Relaxed structures: Fm-3m ZrB12(111) on Fm-3m Ag(111)

4 cells of ZrB12(111) on 13 of Ag(111), with [01-1] along [3-41]; the film is strained by −0.4% and −0.4% in the plane and +0.1% along its normal. The learned potential PET-MAD placed the film on the substrate, for up to three pairs of terminations. DFT then relaxed up to 6 Å on each side of the interface, with the rest of the substrate held and the rest of the film rigid, and the same atoms of each slab alone.

The interface (65 Ag, 144 B and 12 Zr atoms), relaxed in r2SCAN+rVV10:
221
Lattice="-2.8869 10.0004 0 -7.2172 -7.5003 0 0 0 35.84" pbc="T T F"
Ag -7.216 -5.835 6.56
Ag -5.772 -3.334 6.56
Ag -7.216 -0.834 6.56
Ag -4.329 -0.834 6.56
Ag -1.442 -0.834 6.56
Ag -8.659 1.666 6.56
Ag -5.772 1.666 6.56
Ag -2.886 1.666 6.56
Ag -7.216 4.166 6.56
Ag -4.329 4.166 6.56
Ag -1.442 4.166 6.56
Ag -5.772 6.666 6.56
Ag -2.886 6.666 6.56
Ag -5.773 -5.004 8.919
Ag -7.216 -2.504 8.919
Ag -4.329 -2.504 8.919
Ag -8.659 -0.004 8.919
Ag -5.773 -0.004 8.919
Ag -2.886 -0.004 8.919
Ag -7.216 2.496 8.919
Ag -4.329 2.496 8.919
Ag -1.442 2.496 8.919
Ag -5.773 4.996 8.919
Ag -2.886 4.996 8.919
Ag -4.329 7.497 8.919
Ag -2.886 9.997 8.919
Ag -7.217 -4.167 11.269
Ag -4.33 -4.167 11.269
Ag -8.661 -1.667 11.269
Ag -5.774 -1.667 11.269
Ag -2.887 -1.667 11.269
Ag -7.217 0.833 11.269
Ag -4.33 0.833 11.269
Ag -1.443 0.833 11.269
Ag -8.661 3.334 11.269
Ag -5.774 3.334 11.269
Ag -2.887 3.334 11.269
Ag -4.33 5.834 11.269
Ag -2.887 8.334 11.269
Ag -7.188 -5.836 13.599
Ag -7.208 -0.846 13.62
Ag -4.323 -0.838 13.627
Ag -1.452 -0.846 13.62
Ag -8.646 1.632 13.596
Ag -5.75 1.686 13.622
Ag -4.33 4.142 13.624
Ag -7.222 4.186 13.64
Ag -1.414 4.175 13.593
Ag -5.749 6.646 13.629
Ag -2.878 6.674 13.625
Ag -5.764 -3.35 13.664
Ag -2.902 1.654 13.653
Ag -4.271 -2.533 15.922
Ag -5.774 0.067 15.906
Ag -10.079 2.445 15.862
Ag -7.245 2.497 15.895
Ag -1.407 2.507 15.853
Ag -2.886 4.966 15.854
Ag -7.173 -2.467 16.011
Ag -8.64 -0.075 16.018
Ag -2.868 -0.042 16.017
Ag -5.785 4.978 16.01
Ag -4.307 7.504 15.998
Ag -5.811 -5.014 16.117
Ag -4.27 2.486 16.134
B -4.186 -1.332 17.917
B -5.803 -0.957 17.945
B -1.192 -0.595 17.946
B -7.318 -6.803 18.027
B -8.793 -1.912 17.983
B -8.098 1.132 18
B -8.496 2.757 17.99
B -5.658 3.522 18.008
B -7.288 4.016 18.026
B -4.404 4.776 18.012
B -4.85 6.388 18.018
B -7.777 -5.159 18.064
B -2.225 2.672 18.055
B -2.724 4.371 18.063
B -4.861 -4.221 18.155
B -6.539 -3.808 18.169
B -3.381 1.41 18.216
B -5.216 1.859 18.212
B -3.701 -2.978 18.252
B -6.994 -2.171 18.316
B -9.231 -0.264 18.318
B -2.844 -0.211 18.34
B -6.446 0.669 18.274
B -3.703 7.654 18.29
B -6.327 -6.568 19.492
B -6.823 -4.891 19.539
B -8.061 -1.48 19.486
B -3.406 -1.424 19.459
B -1.654 -1.305 19.463
B -6.551 -0.637 19.464
B -8.056 0.266 19.505
B -2.98 3.354 19.507
B -4.687 3.769 19.489
B -7.999 4.683 19.53
B -5.357 7.128 19.482
B -4.199 2.095 19.618
Zr -6.832 2.45 20.146
Zr -1.692 1.183 20.16
Zr -3.263 5.88 20.197
Zr -5.419 -2.854 20.288
B -7.537 -4.204 20.892
B -8.107 -2.511 20.87
B -3.972 -0.62 20.871
B -5.663 -0.193 20.87
B -8.938 0.826 20.874
B -4.435 1.11 20.918
B -9.457 2.506 20.87
B -2.049 3.659 20.884
B -5.362 4.478 20.873
B -7.061 4.961 20.892
B -5.777 6.198 20.87
B -3.495 8.767 20.856
B -7.321 -6.856 22.333
B -7.785 -5.249 22.334
B -4.936 -4.378 22.334
B -6.56 -3.976 22.333
B -3.712 -3.106 22.333
B -7.051 -2.28 22.335
B -8.765 -1.856 22.333
B -4.176 -1.498 22.334
B -5.891 -1.074 22.334
B -1.328 -0.628 22.334
B -9.228 -0.248 22.334
B -2.952 -0.226 22.333
B -6.38 0.622 22.334
B -8.004 1.024 22.333
B -3.442 1.47 22.335
B -5.156 1.894 22.333
B -8.495 2.72 22.335
B -2.282 2.676 22.334
B -5.62 3.502 22.334
B -7.334 3.926 22.334
B -2.771 4.373 22.334
B -4.395 4.775 22.333
B -4.886 6.47 22.335
B -3.725 7.676 22.334
B -3.958 -4.095 23.782
B -7.293 -3.27 23.782
B -4.912 -0.793 23.782
B -0.349 -0.345 23.782
B -3.685 0.481 23.782
B -5.401 0.905 23.782
B -8.737 1.731 23.782
B -1.303 2.957 23.782
B -6.355 4.207 23.782
B -1.793 4.656 23.782
B -5.128 5.481 23.782
B -2.747 7.957 23.782
Zr -6.11 -5.636 24.47
Zr -2.501 -1.886 24.47
Zr -7.553 -0.636 24.47
Zr -3.945 3.114 24.47
B -4.652 -3.426 25.151
B -6.367 -3.002 25.15
B -5.143 -1.729 25.15
B -1.044 0.324 25.151
B -2.759 0.749 25.15
B -6.096 1.574 25.151
B -7.811 1.999 25.15
B -1.534 2.021 25.15
B -6.586 3.271 25.15
B -2.487 5.324 25.151
B -4.202 5.749 25.15
B -2.978 7.022 25.15
B -7.288 -6.896 26.601
B -7.777 -5.198 26.601
B -4.899 -4.412 26.599
B -6.613 -3.988 26.599
B -3.679 -3.146 26.601
B -7.101 -2.299 26.6
B -8.731 -1.896 26.601
B -4.168 -1.448 26.601
B -5.877 -1.025 26.599
B -1.291 -0.662 26.599
B -9.221 -0.198 26.601
B -3.005 -0.238 26.599
B -6.343 0.588 26.599
B -8.057 1.012 26.599
B -3.493 1.451 26.6
B -5.123 1.854 26.601
B -8.545 2.701 26.6
B -2.268 2.725 26.599
B -5.612 3.552 26.601
B -7.32 3.975 26.599
B -2.734 4.338 26.599
B -4.448 4.762 26.599
B -4.936 6.452 26.6
B -3.712 7.725 26.599
B -5.631 -3.689 28.056
B -4.432 -2.441 28.057
B -6.11 -2.024 28.057
B -2.022 0.061 28.056
B -7.074 1.311 28.056
B -0.824 1.31 28.057
B -2.502 1.726 28.057
B -5.876 2.56 28.057
B -7.554 2.976 28.057
B -3.466 5.061 28.056
B -2.267 6.31 28.057
B -3.945 6.726 28.057
Zr -8.283 -3.551 28.518
Zr -4.675 0.199 28.518
Zr -9.727 1.449 28.518
Zr -6.118 5.199 28.518
B -6.998 -5.889 29.302
B -5.888 -4.733 29.313
B -3.389 -2.139 29.302
B -6.885 -1.271 29.308
B -2.28 -0.983 29.313
B -8.441 -0.889 29.302
B -7.332 0.267 29.313
B -3.276 2.48 29.308
B -4.833 2.861 29.302
B -8.328 3.73 29.308
B -3.723 4.017 29.313
B -4.72 7.48 29.308

The strained slab of Fm-3m ZrB12(111) alone (144 B and 12 Zr atoms), relaxed in r2SCAN+rVV10:
156
Lattice="-2.8869 10.0004 0 -7.2172 -7.5003 0 0 0 25.6" pbc="T T F"
B -7.212 -2.287 7.01
B -3.602 1.464 7.009
B -7.337 4.07 7.018
B -3.728 7.82 7.018
B -6.868 -3.954 7.066
B -3.259 -0.203 7.066
B -9.268 0.03 7.073
B -5.659 3.781 7.071
B -4.376 -1.52 7.303
B -8.005 1.205 7.313
B -0.765 2.229 7.303
B -4.396 4.956 7.309
B -3.984 -3.124 7.359
B -6.037 -1.116 7.426
B -0.375 0.625 7.359
B -6.384 0.858 7.363
B -2.427 2.634 7.425
B -8.468 2.852 7.438
B -2.775 4.608 7.364
B -4.861 6.602 7.436
B -5.189 -4.312 7.473
B -8.859 -1.632 7.463
B -1.581 -0.562 7.472
B -5.25 2.118 7.461
B -6.663 -4.811 8.604
B -7.527 -1.628 8.624
B -3.055 -1.062 8.604
B -8.402 -0.124 8.62
B -3.92 2.122 8.624
B -4.791 3.629 8.619
B -8.019 4.357 8.624
B -4.41 8.108 8.624
B -6.546 -6.617 8.741
B -2.936 -2.868 8.741
B -6.605 -0.186 8.741
B -2.994 3.562 8.742
Zr -5.382 -2.662 9.516
Zr -1.775 1.089 9.516
Zr -6.906 2.239 9.518
Zr -3.3 5.988 9.517
B -7.473 -4.242 10.044
B -3.865 -0.491 10.044
B -9.009 0.661 10.046
B -5.4 4.411 10.045
B -7.934 -2.541 10.056
B -5.593 -0.027 10.09
B -4.326 1.209 10.055
B -9.546 2.367 10.085
B -1.983 3.722 10.091
B -7.117 4.79 10.06
B -5.937 6.117 10.085
B -3.509 8.54 10.06
B -7.319 -6.882 11.528
B -7.783 -5.275 11.529
B -4.934 -4.404 11.529
B -6.558 -4.002 11.529
B -3.711 -3.132 11.528
B -7.049 -2.306 11.53
B -8.763 -1.882 11.528
B -4.175 -1.524 11.529
B -5.889 -1.1 11.529
B -1.326 -0.653 11.529
B -9.226 -0.274 11.529
B -2.95 -0.252 11.529
B -6.378 0.597 11.529
B -8.002 0.999 11.529
B -3.441 1.444 11.53
B -5.154 1.868 11.528
B -2.28 2.65 11.529
B -8.493 2.694 11.53
B -5.618 3.476 11.529
B -7.332 3.9 11.529
B -2.769 4.347 11.529
B -4.393 4.749 11.529
B -4.884 6.445 11.53
B -3.724 7.65 11.529
B -7.291 -3.296 12.977
B -4.91 -0.819 12.978
B -3.683 0.455 12.977
B -5.399 0.88 12.977
B -8.735 1.705 12.977
B -1.301 2.931 12.978
B -6.353 4.181 12.978
B -1.791 4.63 12.977
B -5.126 5.455 12.977
B -6.843 5.88 12.977
B -2.745 7.931 12.978
B -3.234 9.63 12.977
Zr -6.108 -5.662 13.665
Zr -2.499 -1.912 13.665
Zr -7.551 -0.662 13.665
Zr -3.943 3.088 13.665
B -4.651 -3.452 14.346
B -6.365 -3.028 14.345
B -5.141 -1.755 14.345
B -1.042 0.298 14.346
B -2.757 0.723 14.345
B -6.094 1.548 14.346
B -7.809 1.973 14.345
B -1.532 1.995 14.345
B -6.584 3.245 14.345
B -2.485 5.299 14.346
B -4.2 5.723 14.345
B -2.976 6.996 14.345
B -7.286 -6.922 15.797
B -7.775 -5.224 15.796
B -4.897 -4.438 15.794
B -6.612 -4.014 15.795
B -3.677 -3.172 15.797
B -7.099 -2.325 15.796
B -8.729 -1.922 15.797
B -4.167 -1.474 15.796
B -5.875 -1.051 15.794
B -1.289 -0.688 15.794
B -3.003 -0.264 15.795
B -9.219 -0.224 15.796
B -6.341 0.562 15.794
B -8.055 0.986 15.795
B -3.491 1.425 15.796
B -5.121 1.829 15.797
B -8.543 2.676 15.796
B -2.266 2.699 15.794
B -5.61 3.526 15.796
B -7.318 3.949 15.794
B -2.732 4.312 15.794
B -4.446 4.736 15.795
B -4.934 6.426 15.796
B -3.71 7.699 15.794
B -5.629 -3.715 17.251
B -4.43 -2.466 17.253
B -6.109 -2.05 17.253
B -2.02 0.035 17.251
B -7.072 1.285 17.251
B -0.822 1.284 17.253
B -2.5 1.7 17.253
B -5.874 2.534 17.253
B -7.552 2.95 17.253
B -3.464 5.036 17.251
B -2.265 6.284 17.253
B -3.943 6.7 17.253
Zr -8.281 -3.577 17.713
Zr -4.673 0.173 17.713
Zr -9.725 1.423 17.713
Zr -6.116 5.173 17.713
B -6.996 -5.915 18.498
B -5.886 -4.759 18.509
B -3.387 -2.165 18.498
B -6.883 -1.296 18.503
B -2.278 -1.009 18.509
B -8.439 -0.915 18.498
B -7.33 0.241 18.509
B -3.274 2.454 18.503
B -4.831 2.836 18.498
B -8.326 3.704 18.503
B -3.721 3.991 18.509
B -4.718 7.454 18.503

The interface (65 Ag, 144 B and 12 Zr atoms), relaxed in r2SCAN+rVV10:
221
Lattice="-2.8869 10.0004 0 -7.2172 -7.5003 0 0 0 36" pbc="T T F"
Ag -7.216 -5.835 6.543
Ag -5.772 -3.334 6.543
Ag -7.216 -0.834 6.543
Ag -4.329 -0.834 6.543
Ag -1.442 -0.834 6.543
Ag -8.659 1.666 6.543
Ag -5.772 1.666 6.543
Ag -2.886 1.666 6.543
Ag -7.216 4.166 6.543
Ag -4.329 4.166 6.543
Ag -1.442 4.166 6.543
Ag -5.772 6.666 6.543
Ag -2.886 6.666 6.543
Ag -5.773 -5.004 8.902
Ag -7.216 -2.504 8.902
Ag -4.329 -2.504 8.902
Ag -8.659 -0.004 8.902
Ag -5.773 -0.004 8.902
Ag -2.886 -0.004 8.902
Ag -7.216 2.496 8.902
Ag -4.329 2.496 8.902
Ag -1.442 2.496 8.902
Ag -5.773 4.996 8.902
Ag -2.886 4.996 8.902
Ag -4.329 7.497 8.902
Ag -2.886 9.997 8.902
Ag -7.217 -4.167 11.252
Ag -4.33 -4.167 11.252
Ag -8.661 -1.667 11.252
Ag -5.774 -1.667 11.252
Ag -2.887 -1.667 11.252
Ag -7.217 0.833 11.252
Ag -4.33 0.833 11.252
Ag -1.443 0.833 11.252
Ag -8.661 3.334 11.252
Ag -5.774 3.334 11.252
Ag -2.887 3.334 11.252
Ag -4.33 5.834 11.252
Ag -2.887 8.334 11.252
Ag -1.449 -0.828 13.54
Ag -7.289 -5.821 13.563
Ag -5.797 -3.327 13.604
Ag -4.301 -0.89 13.568
Ag -7.215 -0.835 13.605
Ag -8.649 1.721 13.623
Ag -2.941 1.67 13.625
Ag -1.441 4.185 13.607
Ag -5.744 6.635 13.625
Ag -2.85 6.73 13.564
Ag -5.795 1.668 13.664
Ag -7.211 4.194 13.658
Ag -4.324 4.16 13.669
Ag -6.089 -5.028 15.881
Ag -5.604 -0.24 15.883
Ag -2.887 -0.022 15.917
Ag -0.05 0.01 15.91
Ag -2.77 5.309 15.885
Ag -4.324 7.546 15.921
Ag -4.324 -2.752 15.996
Ag -8.438 0.164 15.997
Ag -1.703 2.637 16
Ag -7.228 -2.505 16.106
Ag -4.47 2.372 16.109
Ag -7.291 2.701 16.104
Ag -5.6 4.979 16.105
B -5.697 -3.828 17.892
B -6.814 -0.445 17.896
B -5.614 0.779 17.947
B -7.26 1.178 17.93
B -3.144 3.178 17.923
B -1.968 4.39 17.898
B -6.951 5.749 17.935
B -1.685 -1.728 18.027
B -0.537 -0.525 18.031
B -2.148 -0.132 18.034
B -8.112 4.518 17.95
B -3.631 4.808 17.953
Zr -4.313 -1.621 18.757
Zr -0.742 2.055 18.764
Zr -5.797 3.353 18.782
Zr -2.24 7.107 18.759
B -6.477 -3.153 19.223
B -8.208 -2.773 19.228
B -7.014 -1.466 19.215
B -2.922 0.588 19.303
B -4.621 1.009 19.27
B -7.946 1.849 19.289
B -9.628 2.277 19.302
B -3.393 2.26 19.284
B -8.412 3.538 19.263
B -4.329 5.556 19.269
B -6.027 6.001 19.294
B -4.812 7.241 19.291
B -6.292 -5.774 20.71
B -6.753 -4.159 20.697
B -3.893 -3.296 20.741
B -5.522 -2.894 20.721
B -2.67 -2.036 20.74
B -6.015 -1.206 20.688
B -7.731 -0.775 20.703
B -3.139 -0.425 20.748
B -4.849 -0.001 20.721
B -8.195 0.837 20.731
B -5.34 1.701 20.746
B -6.965 2.107 20.745
B -2.403 2.546 20.726
B -4.12 2.974 20.733
B -7.458 3.803 20.736
B -1.241 3.755 20.717
B -4.582 4.586 20.742
B -6.293 5.007 20.745
B -1.725 5.452 20.708
B -3.353 5.859 20.728
B -3.837 7.555 20.737
B -0.294 0.459 20.75
B -1.924 0.856 20.755
B -2.68 8.768 20.752
B -6.522 -6.755 22.18
B -7.479 -3.465 22.171
B -2.919 -3.019 22.188
B -6.256 -2.18 22.167
B -7.969 -1.76 22.166
B -3.882 0.287 22.185
B -8.915 1.538 22.192
B -2.653 1.571 22.189
B -4.363 1.988 22.184
B -7.697 2.815 22.186
B -5.315 5.287 22.19
B -4.088 6.562 22.183
Zr -5.068 -4.546 22.868
Zr -1.459 -0.796 22.868
Zr -6.511 0.454 22.868
Zr -2.903 4.204 22.868
B -7.218 -6.086 23.554
B -7.709 -4.388 23.555
B -3.61 -2.336 23.554
B -5.326 -1.912 23.554
B -8.662 -1.086 23.554
B -4.1 -0.638 23.555
B -9.152 0.612 23.555
B -1.718 1.838 23.554
B -5.053 2.664 23.554
B -6.77 3.088 23.554
B -5.544 4.363 23.555
B -3.161 6.838 23.554
B -6.24 -5.802 25.002
B -6.731 -4.106 25.004
B -3.856 -3.325 25.003
B -5.571 -2.901 25.003
B -2.632 -2.052 25.002
B -6.059 -1.204 25.003
B -7.684 -0.802 25.002
B -3.122 -0.356 25.004
B -4.836 0.068 25.002
B -0.248 0.425 25.003
B -1.962 0.85 25.003
B -8.175 0.894 25.004
B -5.3 1.675 25.003
B -7.014 2.1 25.003
B -2.451 2.546 25.003
B -4.075 2.948 25.002
B -7.503 3.796 25.003
B -1.227 3.818 25.002
B -4.566 4.644 25.004
B -6.279 5.068 25.002
B -1.691 5.426 25.003
B -3.405 5.85 25.003
B -3.894 7.547 25.003
B -2.671 8.819 25.002
B -4.589 -2.602 26.43
B -0.98 1.148 26.43
B -6.032 2.398 26.43
B -2.424 6.149 26.43
B -6.962 -5.09 26.478
B -3.353 -1.34 26.478
B -5.065 -0.905 26.456
B -8.405 -0.09 26.478
B -1.456 2.846 26.456
B -4.797 3.661 26.478
B -6.508 4.096 26.456
B -2.9 7.846 26.456
Zr -7.274 -2.497 27.043
Zr -3.665 1.253 27.043
Zr -8.717 2.503 27.043
Zr -5.109 6.253 27.043
B -4.823 -3.561 27.771
B -1.214 0.189 27.771
B -6.266 1.439 27.771
B -2.658 5.189 27.771
B -6.038 -4.801 27.901
B -2.43 -1.051 27.901
B -5.725 -0.195 27.851
B -7.482 0.199 27.901
B -2.117 3.556 27.851
B -3.873 3.949 27.901
B -7.169 4.806 27.851
B -3.56 8.556 27.851
B -5.789 -3.087 29.118
B -6.22 -1.378 29.129
B -2.181 0.663 29.118
B -7.233 1.914 29.118
B -2.611 2.372 29.129
B -7.663 3.622 29.129
B -3.624 5.664 29.118
B -4.054 7.372 29.129
B -6.415 -6.001 29.289
B -3.922 -3.529 29.281
B -2.807 -2.251 29.289
B -7.859 -1.001 29.289
B -0.314 0.221 29.281
B -5.366 1.471 29.281
B -4.25 2.75 29.289
B -1.757 5.221 29.281
B -6.917 -4.316 29.445
B -3.308 -0.566 29.445
B -8.36 0.684 29.445
B -4.752 4.434 29.445
B -4.956 -0.172 29.487
B -1.348 3.578 29.487
B -6.4 4.828 29.487
B -2.791 8.579 29.487

The strained slab of Fm-3m ZrB12(111) alone (144 B and 12 Zr atoms), relaxed in r2SCAN+rVV10:
156
Lattice="-2.8869 10.0004 0 -7.2172 -7.5003 0 0 0 25.6" pbc="T T F"
B -5.284 -5.44 7.07
B -4.181 -4.274 7.064
B -5.738 -3.902 7.063
B -1.675 -1.69 7.07
B -0.572 -0.524 7.064
B -6.727 -0.44 7.07
B -2.129 -0.152 7.063
B -5.624 0.726 7.064
B -7.181 1.098 7.063
B -3.119 3.31 7.07
B -2.016 4.476 7.064
B -3.573 4.848 7.063
Zr -4.36 -1.64 7.821
Zr -0.751 2.11 7.821
Zr -5.803 3.36 7.821
Zr -2.195 7.11 7.821
B -6.518 -3.158 8.316
B -8.197 -2.733 8.319
B -6.99 -1.491 8.315
B -2.91 0.592 8.316
B -4.589 1.017 8.319
B -7.962 1.842 8.316
B -9.641 2.267 8.319
B -3.382 2.259 8.315
B -8.434 3.509 8.315
B -4.353 5.592 8.316
B -6.032 6.017 8.319
B -4.825 7.259 8.315
B -6.286 -5.771 9.771
B -6.751 -4.154 9.776
B -3.897 -3.284 9.775
B -5.527 -2.88 9.772
B -2.678 -2.02 9.771
B -6.012 -1.19 9.771
B -7.73 -0.77 9.771
B -3.142 -0.404 9.776
B -4.851 0.02 9.778
B -0.289 0.466 9.775
B -8.194 0.846 9.776
B -1.918 0.87 9.772
B -5.341 1.716 9.775
B -6.971 2.12 9.772
B -2.403 2.56 9.771
B -4.121 2.98 9.771
B -7.455 3.81 9.771
B -1.242 3.771 9.778
B -4.586 4.596 9.776
B -6.294 5.021 9.778
B -1.732 5.466 9.775
B -3.362 5.871 9.772
B -3.847 7.56 9.771
B -2.685 8.771 9.778
B -6.533 -6.756 11.227
B -7.484 -3.458 11.233
B -2.925 -3.006 11.227
B -6.258 -2.177 11.227
B -7.977 -1.756 11.227
B -3.875 0.292 11.233
B -8.927 1.542 11.233
B -2.649 1.573 11.227
B -4.368 1.994 11.227
B -7.701 2.823 11.227
B -5.319 5.293 11.233
B -4.093 6.573 11.227
Zr -5.074 -4.544 11.913
Zr -1.466 -0.794 11.913
Zr -6.518 0.456 11.913
Zr -2.909 4.206 11.913
B -7.225 -6.084 12.599
B -7.715 -4.386 12.6
B -3.616 -2.334 12.599
B -5.333 -1.91 12.6
B -8.668 -1.084 12.599
B -4.107 -0.636 12.6
B -9.159 0.614 12.6
B -1.724 1.84 12.6
B -5.06 2.666 12.599
B -6.776 3.09 12.6
B -5.55 4.364 12.6
B -3.167 6.84 12.6
B -6.247 -5.8 14.047
B -6.737 -4.104 14.049
B -3.863 -3.323 14.048
B -5.577 -2.899 14.048
B -2.638 -2.05 14.047
B -6.066 -1.202 14.048
B -7.69 -0.8 14.047
B -3.129 -0.354 14.049
B -4.842 0.07 14.047
B -0.254 0.427 14.048
B -8.181 0.896 14.049
B -1.968 0.851 14.048
B -5.306 1.677 14.048
B -7.02 2.102 14.048
B -2.457 2.548 14.048
B -4.082 2.95 14.047
B -7.509 3.798 14.048
B -1.234 3.82 14.047
B -4.572 4.646 14.049
B -6.286 5.07 14.047
B -1.697 5.428 14.048
B -3.412 5.852 14.048
B -3.901 7.548 14.048
B -2.677 8.82 14.047
B -6.968 -5.088 15.523
B -4.595 -2.6 15.475
B -3.36 -1.338 15.523
B -5.071 -0.903 15.501
B -8.412 -0.088 15.523
B -0.987 1.15 15.475
B -6.039 2.4 15.475
B -1.463 2.848 15.501
B -4.803 3.662 15.523
B -6.515 4.098 15.501
B -2.43 6.15 15.475
B -2.906 7.848 15.501
Zr -7.28 -2.496 16.088
Zr -3.672 1.255 16.088
Zr -8.724 2.505 16.088
Zr -5.115 6.255 16.088
B -4.829 -3.559 16.816
B -1.221 0.191 16.816
B -6.273 1.441 16.816
B -2.664 5.191 16.816
B -6.045 -4.799 16.946
B -2.436 -1.049 16.946
B -5.732 -0.193 16.896
B -7.488 0.201 16.946
B -2.123 3.558 16.896
B -3.88 3.951 16.946
B -7.175 4.808 16.896
B -3.566 8.558 16.896
B -5.796 -3.085 18.163
B -6.226 -1.376 18.174
B -2.187 0.665 18.163
B -7.239 1.915 18.163
B -2.617 2.374 18.174
B -7.669 3.624 18.174
B -3.631 5.666 18.163
B -4.061 7.374 18.174
B -6.421 -5.999 18.334
B -3.929 -3.527 18.326
B -2.813 -2.249 18.334
B -7.865 -0.999 18.334
B -0.32 0.223 18.326
B -5.372 1.473 18.326
B -4.256 2.751 18.334
B -1.764 5.223 18.326
B -6.923 -4.314 18.49
B -3.314 -0.564 18.49
B -4.963 -0.17 18.532
B -8.367 0.686 18.49
B -1.354 3.58 18.532
B -4.758 4.436 18.49
B -6.406 4.83 18.532
B -2.798 8.58 18.532
